Relaxed structures from a DFT study of Cu on Si's site at the C core of the basal 30° Shockley partial in SiC (P63mc)

They can include metastable forms and reference structures, such as a clean host or a free molecule. Learned potentials proposed many of the starting structures, and made any amorphous part.

The defect in the dipole's cell (C448CuSi447, charge +1), relaxed in r2SCAN:
896
Lattice="19.1785 -20.1684 -0.681 18.2296 20.1684 0.7312 0 0 12.3107" pbc="T T T"
Si 17.143 0.31 0.035
Si 20.818 -2.2 0.137
C 15.388 -0.336 0.091
C 17.271 -17.958 0.192
Si 20.834 -17.331 0.195
C 20.887 -15.442 0.248
C 20.897 -5.353 0.245
Si 19.106 -4.731 0.234
C 19.051 -2.835 0.164
C 24.431 -2.799 0.187
Si 15.493 -2.229 0.202
Si 26.208 -2.137 0.198
Cu 11.908 0.369 0.206
C 15.552 -15.436 0.286
Si 19.112 -14.809 0.26
C 19.141 -12.914 0.291
C 24.499 -12.922 0.312
Si 15.585 -12.291 0.327
Si 20.924 -12.289 0.291
C 15.593 -10.406 0.328
C 20.932 -10.398 0.303
Si 17.37 -9.775 0.305
Si 22.713 -9.76 0.323
C 17.363 -7.882 0.288
C 22.706 -7.86 0.317
Si 15.585 -7.268 0.305
Si 20.919 -7.244 0.286
C 15.565 -5.382 0.28
Si 13.787 -4.771 0.324
Si 24.473 -4.695 0.279
C 13.745 -2.876 0.297
Si 10.285 -2.329 0.347
C 13.806 -12.906 0.367
Si 26.286 -12.3 0.356
C 10.257 -10.393 0.431
C 26.286 -10.399 0.382
Si 12.037 -9.781 0.38
Si 28.069 -9.764 0.447
C 12.034 -7.897 0.363
Si 10.254 -7.295 0.423
Si 26.284 -7.209 0.391
C 10.253 -5.419 0.428
C 26.28 -5.298 0.358
C 28.066 -7.853 0.475
Si 8.487 -4.788 0.501
Si 29.896 -4.698 0.542
C 8.502 -2.894 0.539
C 31.674 -5.35 0.595
C 29.941 -2.801 0.603
Si 8.662 0.304 0.619
C 3.226 -2.843 0.668
Si 5.003 -2.221 0.653
Si 31.754 -2.192 0.69
C 5.084 -0.324 0.752
C 31.881 -0.297 0.837
Si 3.327 0.315 0.778
Si 35.422 0.321 0.838
Si 30.143 0.344 0.91
C 3.428 2.204 0.872
Si 7.041 2.806 0.934
C 8.848 2.144 0.974
C 30.202 2.242 1.026
Si 33.739 2.844 0.962
C 7.086 4.696 0.99
Si 5.297 5.346 0.962
Si 28.479 2.97 1.143
Si 10.687 5.3 1.108
Si 32.017 5.372 1.071
C 10.687 7.212 1.116
C 12.483 4.667 1.23
C 28.49 4.826 1.164
Si 26.709 5.419 1.241
C 26.708 7.297 1.233
Si 12.469 7.854 1.197
Si 28.487 7.901 1.175
C 12.463 9.753 1.21
Si 24.926 10.398 1.23
C 24.93 12.282 1.226
Si 12.473 12.924 1.245
C 24.996 2.252 1.316
Si 12.518 2.754 1.333
C 23.18 4.753 1.322
Si 16.076 5.349 1.321
Si 21.403 5.372 1.341
C 16.051 7.244 1.277
C 21.383 7.264 1.308
Si 17.828 7.876 1.3
Si 23.153 7.896 1.284
C 17.817 9.765 1.29
C 23.149 9.777 1.266
Si 14.248 10.39 1.257
Si 19.597 10.399 1.291
C 14.253 12.29 1.28
C 19.604 12.293 1.3
Si 17.828 12.915 1.307
Si 23.159 12.908 1.272
C 17.855 14.805 1.339
C 23.178 14.794 1.303
Si 16.082 15.438 1.338
Si 21.412 15.431 1.339
Si 25.072 0.352 1.438
C 14.329 2.17 1.412
C 19.701 2.215 1.427
Si 17.915 2.836 1.425
Si 23.222 2.865 1.372
C 17.862 4.724 1.354
C 16.135 17.334 1.4
Si 17.924 17.964 1.418
C 23.34 -0.297 1.527
Si 19.805 0.32 1.536
C 18.006 19.859 1.496
C 18.054 -0.325 1.577
Si 14.437 0.271 1.6
C 19.933 -17.959 1.719
Si 18.166 -17.329 1.739
C 16.393 -2.852 1.741
C 21.728 -2.822 1.698
Si 18.151 -2.214 1.692
Si 23.501 -2.181 1.691
C 18.216 -15.44 1.793
Si 16.446 -14.807 1.825
Si 21.789 -14.813 1.797
C 21.818 -12.915 1.828
Si 18.251 -12.292 1.836
Si 23.603 -12.29 1.849
C 18.261 -10.404 1.842
Si 20.039 -9.768 1.839
C 20.031 -7.872 1.826
Si 18.25 -7.256 1.82
C 18.227 -5.367 1.786
C 23.581 -5.333 1.82
Si 16.444 -4.748 1.801
Si 21.782 -4.718 1.778
C 27.206 -2.72 1.816
C 12.69 -0.47 1.795
C 16.471 -12.915 1.856
Si 12.924 -12.279 1.917
C 12.928 -10.401 1.911
C 23.609 -10.394 1.868
Si 14.703 -9.778 1.871
Si 25.392 -9.756 1.912
C 14.696 -7.886 1.853
C 25.387 -7.845 1.919
Si 12.915 -7.277 1.892
Si 23.597 -7.228 1.861
C 12.897 -5.389 1.88
Si 27.191 -4.653 1.903
Si 12.851 -2.291 1.858
Si 9.364 -9.779 1.978
C 9.363 -7.901 1.967
Si 7.591 -7.278 2.025
Si 28.965 -7.222 2.031
C 7.602 -5.397 2.048
C 28.976 -5.317 2.05
Si 11.115 -4.777 1.955
C 11.069 -2.848 1.965
Si 5.842 -4.749 2.108
Si 7.674 -2.253 2.122
Si 29.052 -2.159 2.144
Si 32.582 -4.722 2.159
C 5.886 -2.851 2.165
C 32.634 -2.825 2.227
Si 2.35 -2.208 2.217
C 7.843 -0.357 2.197
Si 34.433 -2.201 2.266
C 2.425 -0.313 2.294
Si 0.668 0.319 2.316
Si 6.025 0.296 2.282
Si 27.635 0.549 2.349
C 34.523 -0.306 2.366
Si 32.763 0.329 2.402
C 6.127 2.181 2.441
Si 4.341 2.825 2.428
C 29.274 -0.293 2.455
C 32.846 2.218 2.496
C 4.393 4.716 2.485
Si 9.781 2.735 2.614
Si 31.092 2.86 2.567
C 9.789 4.648 2.616
C 31.125 4.749 2.616
Si 7.997 5.317 2.554
C 8.006 7.226 2.58
Si 9.79 7.854 2.646
C 27.619 2.368 2.706
Si 29.37 5.416 2.696
C 13.37 7.221 2.747
C 29.376 7.294 2.706
C 9.786 9.757 2.675
Si 11.569 10.394 2.74
Si 25.85 2.917 2.825
C 25.826 4.79 2.799
Si 13.391 5.318 2.785
Si 24.053 5.396 2.845
C 18.72 7.254 2.846
C 24.042 7.282 2.821
Si 15.152 7.863 2.803
Si 20.493 7.884 2.844
Si 25.817 7.901 2.778
C 15.142 9.756 2.802
C 20.486 9.77 2.829
C 25.815 9.777 2.761
Si 16.925 10.393 2.826
Si 22.262 10.402 2.81
C 11.569 12.301 2.769
C 16.932 12.29 2.841
C 22.269 12.291 2.813
Si 15.153 12.915 2.829
Si 20.496 12.915 2.84
C 11.601 2.112 2.879
C 22.353 2.229 2.93
Si 15.233 2.815 2.943
C 15.185 4.704 2.856
C 20.525 4.735 2.891
Si 18.744 5.36 2.886
C 15.18 14.807 2.861
C 20.519 14.802 2.871
Si 18.75 15.436 2.888
C 18.799 17.33 2.946
C 26.053 -0.247 2.991
Si 22.444 0.335 3.047
C 17.03 2.201 2.972
Si 20.574 2.847 2.952
C 15.4 -0.347 3.141
C 20.695 -0.312 3.094
Si 17.147 0.306 3.09
C 19.049 -2.835 3.245
Si 20.814 -2.2 3.217
C 17.271 -17.957 3.269
Si 20.835 -17.332 3.27
C 20.887 -15.442 3.325
Si 19.112 -14.809 3.337
C 20.896 -5.354 3.324
Si 19.106 -4.731 3.313
C 24.447 -2.786 3.263
Si 15.494 -2.237 3.273
Si 26.236 -2.117 3.281
Si 11.786 0.227 3.307
C 15.553 -15.436 3.363
C 13.806 -12.906 3.444
C 19.141 -12.914 3.369
C 24.498 -12.921 3.389
Si 15.585 -12.292 3.403
Si 20.924 -12.289 3.369
C 15.593 -10.407 3.403
C 20.932 -10.398 3.381
Si 17.371 -9.777 3.382
Si 22.713 -9.761 3.401
C 12.034 -7.898 3.441
C 17.365 -7.885 3.365
C 22.705 -7.861 3.396
Si 15.588 -7.272 3.383
Si 20.919 -7.245 3.364
C 15.57 -5.389 3.356
C 26.282 -5.298 3.434
Si 13.792 -4.786 3.406
Si 24.479 -4.688 3.356
C 13.757 -2.91 3.371
C 10.256 -10.392 3.509
C 26.287 -10.4 3.459
Si 12.037 -9.781 3.457
Si 28.069 -9.764 3.524
Si 10.254 -7.295 3.493
Si 26.285 -7.209 3.467
C 10.248 -5.422 3.502
C 28.066 -7.854 3.551
Si 8.478 -4.794 3.591
Si 29.894 -4.699 3.625
Si 10.23 -2.326 3.61
C 31.673 -5.35 3.673
C 8.476 -2.917 3.651
C 3.226 -2.843 3.738
C 29.937 -2.803 3.694
Si 5.003 -2.22 3.722
Si 31.749 -2.187 3.774
C 5.088 -0.324 3.793
Si 3.33 0.314 3.835
C 31.861 -0.294 3.933
Si 8.599 0.268 3.851
Si 35.424 0.321 3.916
C 3.429 2.204 3.946
Si 30.103 0.352 4.006
Si 7.034 2.809 4.02
Si 33.74 2.845 4.039
Si 5.296 5.348 4.04
C 8.813 2.142 4.078
C 30.205 2.24 4.11
C 7.081 4.699 4.07
Si 32.018 5.372 4.148
Si 7.109 7.865 4.114
C 10.216 -0.515 4.177
Si 28.474 2.926 4.23
C 28.485 4.802 4.246
Si 10.697 5.301 4.187
C 10.688 7.213 4.193
C 12.498 4.68 4.314
Si 26.711 5.413 4.32
C 26.708 7.294 4.311
Si 12.471 7.852 4.273
Si 28.486 7.903 4.253
C 12.464 9.752 4.287
C 23.15 9.777 4.344
Si 14.248 10.39 4.335
Si 24.927 10.399 4.306
C 24.931 12.283 4.302
Si 12.472 12.924 4.323
Si 23.16 12.909 4.347
C 24.996 2.261 4.39
Si 12.536 2.789 4.409
Si 23.222 2.866 4.447
C 17.86 4.723 4.431
C 23.18 4.753 4.399
Si 16.073 5.346 4.397
Si 21.403 5.373 4.418
C 16.049 7.242 4.353
C 21.383 7.265 4.385
Si 17.827 7.875 4.377
Si 23.153 7.896 4.361
C 17.817 9.764 4.367
Si 19.596 10.398 4.369
C 14.253 12.29 4.357
C 19.604 12.292 4.378
Si 17.828 12.915 4.385
C 17.855 14.805 4.417
C 23.178 14.794 4.375
Si 16.083 15.438 4.416
Si 21.412 15.432 4.413
Si 25.111 0.37 4.498
C 14.352 2.184 4.489
C 19.699 2.214 4.506
Si 17.912 2.834 4.502
C 16.136 17.333 4.477
Si 17.925 17.964 4.495
C 23.36 -0.289 4.588
Si 19.795 0.319 4.616
C 18.007 19.859 4.575
C 18.037 -0.322 4.659
Si 14.535 0.292 4.667
C 19.935 -17.96 4.797
Si 18.167 -17.33 4.816
C 16.386 -2.848 4.824
C 21.732 -2.819 4.773
Si 18.145 -2.212 4.771
Si 23.505 -2.173 4.764
C 12.85 -0.38 4.773
C 18.216 -15.441 4.871
Si 16.446 -14.807 4.903
Si 21.787 -14.809 4.874
C 16.47 -12.914 4.935
C 21.816 -12.913 4.906
Si 18.251 -12.291 4.914
Si 23.604 -12.29 4.927
C 18.26 -10.403 4.92
C 23.609 -10.394 4.946
Si 14.708 -9.783 4.949
Si 20.038 -9.769 4.917
C 14.707 -7.899 4.931
C 20.03 -7.872 4.905
Si 18.248 -7.256 4.898
Si 23.597 -7.228 4.937
C 18.224 -5.366 4.864
C 23.582 -5.333 4.895
Si 16.44 -4.745 4.88
Si 21.784 -4.716 4.855
C 27.197 -2.73 4.898
Si 12.878 -2.277 4.899
Si 12.924 -12.278 4.994
C 12.929 -10.4 4.989
Si 25.392 -9.756 4.989
C 9.365 -7.894 5.047
C 25.388 -7.845 4.996
Si 12.931 -7.298 4.971
C 12.928 -5.432 4.961
Si 11.156 -4.847 5.027
Si 27.189 -4.656 4.982
C 11.169 -3.016 5.031
Si 9.365 -9.775 5.057
Si 7.589 -7.28 5.105
Si 28.965 -7.223 5.109
C 7.592 -5.405 5.13
C 28.973 -5.32 5.128
Si 5.83 -4.756 5.186
Si 32.584 -4.723 5.235
C 5.846 -2.868 5.246
Si 7.602 -2.251 5.204
Si 29.023 -2.147 5.223
C 32.639 -2.828 5.303
Si 2.357 -2.208 5.295
Si 34.436 -2.201 5.343
C 7.615 -0.355 5.298
C 2.443 -0.312 5.371
C 34.53 -0.307 5.441
Si 0.677 0.318 5.394
Si 5.929 0.307 5.37
C 29.162 -0.263 5.516
Si 32.775 0.33 5.471
C 6.1 2.192 5.52
Si 4.331 2.836 5.507
C 32.849 2.22 5.574
Si 31.096 2.862 5.641
C 4.387 4.723 5.563
Si 7.999 5.317 5.63
Si 9.797 2.747 5.677
C 9.794 4.656 5.693
C 31.127 4.75 5.693
C 8.006 7.226 5.658
Si 9.791 7.854 5.723
C 27.59 2.372 5.779
Si 29.371 5.419 5.765
C 13.372 7.228 5.828
C 29.377 7.295 5.78
C 9.786 9.758 5.752
C 25.816 9.779 5.838
Si 11.569 10.395 5.817
C 11.569 12.301 5.846
C 10.242 -0.52 5.907
C 11.633 2.152 5.941
Si 25.836 2.928 5.9
C 15.186 4.711 5.939
C 25.82 4.797 5.878
Si 13.392 5.326 5.865
Si 24.05 5.4 5.922
C 18.72 7.254 5.923
C 24.041 7.284 5.898
Si 15.153 7.865 5.881
Si 20.493 7.884 5.921
Si 25.817 7.903 5.855
C 15.143 9.758 5.879
C 20.486 9.771 5.906
Si 16.925 10.394 5.904
Si 22.263 10.403 5.887
C 16.933 12.29 5.919
C 22.27 12.293 5.89
Si 15.154 12.915 5.906
Si 20.497 12.915 5.917
C 15.181 14.807 5.939
C 20.521 14.803 5.948
C 25.946 -0.284 6.047
C 22.357 2.23 6.007
Si 15.234 2.823 6.023
Si 20.576 2.847 6.028
C 20.526 4.735 5.968
Si 18.745 5.361 5.962
Si 18.752 15.436 5.965
C 18.802 17.332 6.024
Si 22.455 0.336 6.115
Si 27.589 0.553 6.141
C 17.031 2.205 6.055
C 20.702 -0.312 6.168
Si 11.862 0.267 6.205
Si 17.143 0.311 6.19
C 17.271 -17.958 6.347
Si 20.833 -17.331 6.349
C 19.05 -2.834 6.321
C 24.431 -2.799 6.342
Si 20.817 -2.2 6.293
C 15.392 -0.332 6.251
C 15.553 -15.436 6.442
C 20.886 -15.442 6.403
Si 19.112 -14.809 6.415
C 19.141 -12.914 6.447
Si 20.924 -12.288 6.447
C 17.363 -7.881 6.444
Si 20.919 -7.244 6.441
C 15.563 -5.378 6.436
C 20.896 -5.353 6.401
Si 19.106 -4.73 6.39
Si 24.473 -4.695 6.435
Si 15.492 -2.222 6.359
Si 26.208 -2.137 6.353
C 13.806 -12.906 6.522
C 24.5 -12.923 6.467
Si 15.585 -12.291 6.483
C 15.593 -10.406 6.485
C 20.932 -10.397 6.459
C 26.287 -10.4 6.536
Si 12.037 -9.78 6.537
Si 17.369 -9.775 6.46
Si 22.713 -9.76 6.478
C 12.033 -7.897 6.521
C 22.706 -7.859 6.473
Si 15.584 -7.266 6.46
Si 26.284 -7.208 6.546
C 26.28 -5.298 6.514
Si 13.784 -4.763 6.48
C 13.743 -2.867 6.451
Si 10.25 -2.323 6.499
C 10.257 -10.393 6.586
Si 28.069 -9.763 6.601
C 28.066 -7.853 6.629
Si 10.253 -7.291 6.579
C 10.25 -5.417 6.585
Si 8.48 -4.788 6.656
Si 29.896 -4.698 6.698
C 8.489 -2.907 6.695
Si 8.668 0.251 6.746
C 31.674 -5.35 6.75
C 3.224 -2.844 6.823
C 29.941 -2.801 6.759
Si 5 -2.221 6.808
Si 31.755 -2.192 6.845
C 5.078 -0.326 6.907
Si 3.327 0.314 6.934
C 31.881 -0.297 6.992
Si 35.423 0.32 6.994
C 3.425 2.204 7.026
Si 30.143 0.344 7.066
C 8.843 2.119 7.134
Si 7.045 2.795 7.086
Si 33.74 2.844 7.117
C 7.087 4.689 7.145
Si 5.299 5.343 7.116
C 30.202 2.242 7.181
Si 32.017 5.372 7.226
Si 7.108 7.867 7.191
Si 28.479 2.97 7.298
C 28.49 4.826 7.32
Si 10.695 5.306 7.265
C 10.688 7.217 7.272
Si 12.471 7.859 7.35
Si 28.487 7.901 7.33
C 12.494 4.687 7.398
Si 26.709 5.419 7.397
C 16.052 7.246 7.431
C 26.707 7.297 7.388
Si 23.153 7.896 7.439
C 12.464 9.756 7.364
C 17.818 9.766 7.445
C 23.149 9.777 7.422
Si 14.249 10.392 7.412
Si 19.597 10.399 7.446
Si 24.926 10.398 7.385
C 14.254 12.291 7.435
C 24.93 12.281 7.382
Si 12.473 12.924 7.4
Si 23.159 12.908 7.427
C 24.996 2.252 7.471
Si 12.523 2.793 7.487
Si 23.221 2.865 7.527
C 17.863 4.726 7.509
C 23.18 4.753 7.477
Si 16.078 5.352 7.474
Si 21.403 5.373 7.496
C 21.382 7.264 7.463
Si 17.828 7.877 7.455
C 19.605 12.293 7.455
Si 17.829 12.915 7.462
C 17.855 14.805 7.494
C 23.177 14.793 7.459
Si 16.083 15.438 7.493
Si 21.411 15.431 7.494
Si 25.072 0.353 7.593
C 14.335 2.192 7.572
C 19.702 2.215 7.583
Si 17.917 2.838 7.579
C 16.136 17.334 7.555
Si 17.925 17.964 7.573
C 18.052 -0.322 7.736
C 23.34 -0.297 7.683
Si 19.805 0.321 7.693
C 18.008 19.859 7.652
Si 18.15 -2.211 7.849
Si 23.501 -2.181 7.846
Si 14.445 0.303 7.757
C 19.933 -17.959 7.875
Si 18.167 -17.329 7.894
C 18.216 -15.44 7.949
C 18.224 -5.365 7.942
Si 21.782 -4.717 7.933
C 16.39 -2.845 7.9
C 21.729 -2.822 7.854
C 12.656 -0.348 7.857
Si 16.446 -14.807 7.98
Si 21.789 -14.813 7.951
C 16.471 -12.915 8.012
C 21.818 -12.915 7.983
Si 18.251 -12.291 7.991
Si 23.603 -12.289 8.003
C 18.26 -10.402 7.998
C 23.609 -10.394 8.023
Si 14.703 -9.775 8.026
Si 20.038 -9.768 7.995
C 14.695 -7.883 8.008
C 20.03 -7.871 7.982
Si 12.915 -7.272 8.047
Si 18.248 -7.254 7.976
Si 23.597 -7.228 8.016
C 12.896 -5.379 8.035
C 23.581 -5.333 7.976
Si 16.442 -4.741 7.957
C 27.206 -2.72 7.972
Si 12.828 -2.233 7.975
Si 12.924 -12.279 8.072
C 12.928 -10.401 8.066
Si 9.364 -9.778 8.134
Si 25.392 -9.755 8.066
C 9.362 -7.9 8.123
C 25.387 -7.845 8.074
Si 11.116 -4.765 8.106
Si 27.191 -4.653 8.059
C 11.07 -2.834 8.112
Si 7.59 -7.279 8.181
Si 28.965 -7.221 8.187
C 7.6 -5.4 8.206
C 28.976 -5.317 8.205
Si 5.84 -4.751 8.263
Si 32.582 -4.722 8.314
C 5.882 -2.855 8.322
Si 7.668 -2.26 8.273
Si 29.052 -2.159 8.299
C 32.634 -2.825 8.383
Si 2.352 -2.209 8.373
Si 34.433 -2.201 8.422
C 7.834 -0.365 8.351
Si 6.028 0.292 8.432
C 2.43 -0.313 8.454
C 34.523 -0.306 8.521
Si 0.671 0.319 8.474
Si 27.635 0.549 8.504
C 29.274 -0.293 8.61
Si 32.763 0.329 8.558
C 6.122 2.178 8.593
Si 4.339 2.824 8.581
C 4.392 4.715 8.639
C 32.846 2.218 8.651
Si 31.092 2.86 8.722
Si 7.994 5.319 8.706
C 8.005 7.228 8.735
Si 9.769 2.743 8.753
C 9.786 4.655 8.768
C 31.125 4.749 8.771
Si 9.789 7.858 8.8
C 9.786 9.76 8.829
C 27.619 2.368 8.861
Si 13.398 5.345 8.932
Si 29.37 5.416 8.851
C 13.375 7.24 8.902
C 29.376 7.294 8.861
Si 25.817 7.902 8.934
C 25.815 9.777 8.916
Si 11.569 10.396 8.895
C 11.57 12.302 8.924
C 11.594 2.141 9.025
Si 25.85 2.917 8.981
C 15.189 4.717 9.013
C 20.525 4.736 9.047
C 25.826 4.791 8.954
Si 18.745 5.362 9.041
Si 24.053 5.396 9
C 18.719 7.255 9.002
C 24.042 7.282 8.976
Si 15.156 7.871 8.958
Si 20.493 7.885 8.999
C 15.145 9.761 8.957
C 20.486 9.771 8.984
Si 16.927 10.396 8.981
Si 22.262 10.402 8.965
C 16.933 12.292 8.996
C 22.269 12.291 8.968
Si 15.153 12.916 8.984
Si 20.496 12.915 8.995
C 15.18 14.808 9.016
C 20.52 14.803 9.027
Si 18.751 15.436 9.044
C 26.053 -0.247 9.146
C 17.034 2.207 9.129
C 22.353 2.23 9.086
Si 15.239 2.831 9.096
Si 20.575 2.848 9.107
C 18.8 17.33 9.102
Si 22.445 0.335 9.203
C 15.389 -0.333 9.294
C 20.696 -0.311 9.251
Si 17.149 0.316 9.251
C 17.271 -17.958 9.424
Si 20.835 -17.332 9.426
C 19.049 -2.834 9.401
C 24.447 -2.786 9.418
Si 15.492 -2.222 9.428
Si 20.815 -2.199 9.372
Si 26.236 -2.117 9.436
Si 11.771 0.281 9.445
C 15.553 -15.436 9.519
C 20.888 -15.442 9.481
Si 19.112 -14.81 9.492
C 19.141 -12.914 9.525
C 24.497 -12.919 9.544
Si 20.924 -12.289 9.524
C 20.932 -10.398 9.536
Si 17.369 -9.774 9.537
C 17.361 -7.879 9.52
Si 15.582 -7.265 9.538
Si 20.918 -7.244 9.519
C 15.561 -5.374 9.511
C 20.895 -5.353 9.48
Si 19.105 -4.73 9.469
Si 24.479 -4.688 9.512
C 13.738 -2.853 9.508
C 13.807 -12.906 9.599
Si 15.585 -12.291 9.559
Si 26.285 -12.299 9.587
C 15.593 -10.406 9.559
C 26.286 -10.398 9.614
Si 12.037 -9.779 9.611
Si 22.713 -9.761 9.556
C 12.034 -7.895 9.596
C 22.705 -7.861 9.551
Si 10.253 -7.293 9.646
Si 26.285 -7.208 9.622
C 26.282 -5.298 9.589
Si 13.781 -4.762 9.555
C 10.256 -10.391 9.664
Si 28.069 -9.763 9.679
C 28.067 -7.853 9.707
C 10.25 -5.417 9.654
Si 8.479 -4.793 9.743
C 31.673 -5.35 9.829
Si 29.894 -4.699 9.78
C 8.483 -2.912 9.804
C 29.937 -2.803 9.849
Si 10.24 -2.326 9.75
C 3.228 -2.842 9.896
Si 5.006 -2.223 9.878
Si 31.749 -2.187 9.93
C 5.105 -0.326 9.958
Si 3.336 0.314 9.996
Si 8.594 0.28 9.981
C 31.861 -0.294 10.088
Si 35.424 0.321 10.071
C 3.431 2.203 10.102
Si 30.102 0.352 10.161
C 8.8 2.151 10.22
Si 7.025 2.815 10.166
Si 33.74 2.845 10.194
C 7.076 4.703 10.223
Si 5.293 5.35 10.193
C 10.22 -0.498 10.332
C 30.205 2.239 10.265
Si 10.693 5.314 10.336
Si 32.018 5.372 10.303
C 10.687 7.221 10.346
Si 28.474 2.926 10.385
C 28.485 4.802 10.401
Si 12.472 7.858 10.428
Si 28.487 7.903 10.408
C 12.465 9.756 10.443
C 24.996 2.261 10.545
Si 12.532 2.833 10.535
C 12.502 4.713 10.454
Si 26.711 5.414 10.475
C 16.05 7.246 10.51
C 21.383 7.265 10.541
C 26.709 7.294 10.466
Si 17.827 7.877 10.534
Si 23.153 7.896 10.517
C 17.818 9.765 10.523
C 23.15 9.777 10.499
Si 14.249 10.392 10.49
Si 19.597 10.399 10.525
Si 24.927 10.399 10.462
C 14.254 12.292 10.513
C 19.605 12.293 10.533
C 24.931 12.283 10.459
Si 12.473 12.925 10.479
Si 17.828 12.915 10.541
Si 23.159 12.908 10.503
C 23.178 14.794 10.532
C 14.349 2.204 10.641
Si 23.222 2.866 10.602
C 17.861 4.725 10.588
C 23.18 4.754 10.554
Si 16.075 5.351 10.553
Si 21.403 5.373 10.574
C 17.855 14.805 10.573
Si 16.083 15.438 10.571
Si 21.412 15.431 10.569
C 16.136 17.333 10.633
C 23.361 -0.288 10.743
Si 25.112 0.37 10.654
C 19.699 2.215 10.662
Si 17.913 2.837 10.659
Si 17.925 17.964 10.651
C 18.007 19.859 10.731
C 12.844 -0.379 10.845
C 18.036 -0.32 10.815
Si 14.539 0.324 10.838
Si 19.796 0.32 10.772
C 21.733 -2.819 10.928
Si 18.145 -2.211 10.926
Si 23.506 -2.173 10.919
C 19.936 -17.96 10.952
Si 18.167 -17.33 10.972
C 18.216 -15.441 11.027
Si 21.787 -14.809 11.03
C 18.222 -5.365 11.019
C 23.582 -5.333 11.05
Si 16.439 -4.742 11.035
Si 21.784 -4.716 11.01
C 16.382 -2.845 10.975
Si 16.446 -14.807 11.058
C 16.471 -12.914 11.09
C 21.816 -12.913 11.061
Si 12.924 -12.278 11.149
Si 18.251 -12.291 11.069
Si 23.603 -12.289 11.082
C 12.929 -10.399 11.143
C 18.259 -10.402 11.075
C 23.609 -10.393 11.101
Si 14.708 -9.782 11.104
Si 20.038 -9.768 11.072
Si 25.392 -9.755 11.144
C 14.706 -7.896 11.086
C 20.029 -7.872 11.06
Si 12.931 -7.295 11.124
Si 18.247 -7.255 11.054
Si 23.597 -7.228 11.092
C 12.928 -5.423 11.111
Si 27.189 -4.656 11.137
C 27.197 -2.73 11.053
Si 12.863 -2.27 11.079
Si 9.365 -9.775 11.212
C 9.366 -7.893 11.201
C 25.388 -7.845 11.151
Si 11.155 -4.849 11.181
C 11.17 -3.014 11.181
Si 7.59 -7.28 11.261
Si 28.965 -7.223 11.265
C 7.595 -5.401 11.286
C 28.973 -5.32 11.284
Si 5.832 -4.757 11.343
Si 32.584 -4.723 11.391
C 5.854 -2.867 11.403
Si 7.612 -2.258 11.356
Si 29.023 -2.148 11.378
C 32.639 -2.828 11.458
Si 2.358 -2.209 11.451
Si 34.435 -2.201 11.498
C 7.654 -0.36 11.46
C 2.445 -0.313 11.527
Si 0.677 0.318 11.549
Si 5.941 0.311 11.539
C 34.529 -0.307 11.596
Si 32.775 0.33 11.626
C 29.162 -0.263 11.671
C 6.106 2.192 11.677
C 32.849 2.22 11.729
Si 4.33 2.835 11.663
C 4.388 4.723 11.718
Si 9.772 2.772 11.801
Si 31.096 2.862 11.796
C 9.781 4.675 11.841
C 31.127 4.75 11.848
Si 7.99 5.328 11.783
C 8.002 7.232 11.813
C 10.218 -0.516 11.942
C 27.59 2.372 11.934
Si 29.371 5.418 11.92
C 29.377 7.295 11.935
Si 9.789 7.856 11.879
C 9.786 9.759 11.908
C 11.592 2.234 12.011
C 25.82 4.797 12.033
Si 13.39 5.327 12.017
C 13.371 7.228 11.985
Si 15.153 7.866 12.037
Si 25.817 7.902 12.01
C 15.143 9.758 12.035
C 25.816 9.779 11.993
Si 11.569 10.395 11.973
Si 22.263 10.403 12.043
C 11.569 12.301 12.002
C 22.27 12.293 12.046
Si 25.836 2.928 12.056
C 15.184 4.713 12.096
C 20.526 4.735 12.124
Si 18.745 5.361 12.119
Si 24.05 5.4 12.078
C 18.72 7.255 12.079
C 24.041 7.284 12.054
Si 20.494 7.885 12.077
C 20.486 9.771 12.062
Si 16.925 10.394 12.059
C 16.932 12.29 12.074
Si 15.153 12.915 12.062
Si 20.497 12.915 12.073
C 15.18 14.807 12.094
C 20.521 14.804 12.104
Si 18.752 15.436 12.121
C 25.946 -0.285 12.203
C 17.027 2.205 12.21
C 22.357 2.23 12.163
Si 15.231 2.827 12.182
Si 20.577 2.847 12.185
C 18.803 17.332 12.18
C 20.704 -0.312 12.323
Si 22.456 0.335 12.27
Si 27.589 0.553 12.297
